Relaxed structures: P-3m1 ZrSe2(0001) on P63/mmc WS2(0001)

3 cells of ZrSe2(0001) on 4 of WS2(0001), with [01-10] along [11-20]; the film is strained by −3.6% and −3.6% in the plane and +3.5% along its normal. The learned potential PET-MAD placed the film on the substrate, for up to three pairs of terminations. DFT then relaxed up to 6 Å on each side of the interface, with the rest of the substrate held and the rest of the film rigid, and the same atoms of each slab alone.

The interface (32 S, 24 Se, 16 W and 12 Zr atoms), relaxed in r2SCAN+rVV10:
84
Lattice="6.3348 0 0 -3.1674 5.4861 0 0 0 60.48" pbc="T T F"
S 1.585 0.913 6.659
S 4.752 0.913 6.659
S 0.001 3.656 6.659
S 3.169 3.656 6.659
W -0.001 1.827 8.22
W 3.167 1.827 8.22
W -1.584 4.57 8.22
W 1.583 4.57 8.22
S 1.584 0.914 9.783
S 4.751 0.914 9.783
S 0 3.657 9.783
S 3.168 3.657 9.783
S 0 1.829 12.835
S 3.167 1.829 12.835
S -1.584 4.572 12.835
S 1.584 4.572 12.835
W 1.584 0.914 14.397
W 4.751 0.914 14.397
W 0 3.657 14.397
W 3.167 3.657 14.397
S 0 1.829 15.959
S 3.167 1.829 15.959
S -1.584 4.572 15.959
S 1.584 4.572 15.959
S 1.584 0.914 19.045
S 4.751 0.914 19.045
S 0 3.657 19.045
S 3.167 3.657 19.045
W 0 1.829 20.607
W 3.167 1.829 20.607
W -1.584 4.572 20.607
W 1.584 4.572 20.607
S 1.584 0.914 22.169
S 4.751 0.914 22.169
S 0 3.657 22.169
S 3.167 3.657 22.169
S -0.002 1.831 25.216
S 3.169 1.831 25.217
S -1.582 4.577 25.216
S 1.585 4.573 25.217
W 1.584 0.921 26.78
W 4.749 0.915 26.782
W 0 3.659 26.78
W 3.171 3.658 26.781
S -0.007 1.832 28.343
S 3.169 1.832 28.349
S -1.58 4.584 28.34
S 1.587 4.568 28.341
Se 4.381 0.064 31.627
Se 1.221 1.888 31.623
Se -1.955 3.708 31.628
Zr 2.268 0.052 33.25
Zr -0.897 1.881 33.249
Zr 2.269 3.711 33.255
Se 0.164 0.061 34.873
Se 3.33 1.888 34.874
Se 0.163 3.719 34.874
Se 4.386 0.049 37.886
Se 1.218 1.878 37.886
Se -1.949 3.707 37.886
Zr 2.277 0.05 39.519
Zr -0.891 1.879 39.519
Zr 2.276 3.708 39.519
Se 0.163 0.051 41.151
Se 3.33 1.88 41.151
Se 0.163 3.708 41.151
Se 4.386 0.049 44.297
Se 1.218 1.878 44.297
Se -1.949 3.707 44.297
Zr 2.277 0.05 45.93
Zr -0.891 1.879 45.93
Zr 2.276 3.708 45.93
Se 0.163 0.051 47.563
Se 3.33 1.88 47.563
Se 0.163 3.708 47.563
Se 4.382 0.051 50.572
Se 1.215 1.88 50.572
Se -1.953 3.708 50.572
Zr 2.271 0.042 52.195
Zr -0.897 1.871 52.195
Zr 2.271 3.699 52.195
Se 0.16 0.051 53.821
Se 3.327 1.879 53.821
Se 0.16 3.708 53.821

The strained slab of P-3m1 ZrSe2(0001) alone (24 Se and 12 Zr atoms), relaxed in r2SCAN+rVV10:
36
Lattice="6.3348 0 0 -3.1674 5.4861 0 0 0 35.84" pbc="T T F"
Se 4.381 0.061 6.818
Se 1.213 1.889 6.817
Se -1.954 3.719 6.817
Zr 2.268 0.053 8.446
Zr -0.9 1.882 8.444
Zr 2.268 3.71 8.446
Se 0.161 0.064 10.068
Se 3.329 1.893 10.067
Se 0.16 3.72 10.067
Se 4.386 0.049 13.087
Se 1.218 1.878 13.087
Se -1.949 3.707 13.087
Zr 2.277 0.05 14.72
Zr -0.891 1.879 14.72
Zr 2.276 3.708 14.72
Se 0.163 0.051 16.352
Se 3.33 1.88 16.352
Se 0.163 3.708 16.352
Se 4.386 0.049 19.499
Se 1.218 1.878 19.499
Se -1.949 3.707 19.499
Zr 2.277 0.05 21.132
Zr -0.891 1.879 21.132
Zr 2.276 3.708 21.132
Se 0.163 0.051 22.764
Se 3.33 1.88 22.764
Se 0.163 3.708 22.764
Se 4.382 0.051 25.773
Se 1.215 1.88 25.773
Se -1.953 3.708 25.773
Zr 2.271 0.042 27.396
Zr -0.897 1.871 27.396
Zr 2.271 3.699 27.396
Se 0.16 0.051 29.023
Se 3.327 1.879 29.023
Se 0.16 3.708 29.023
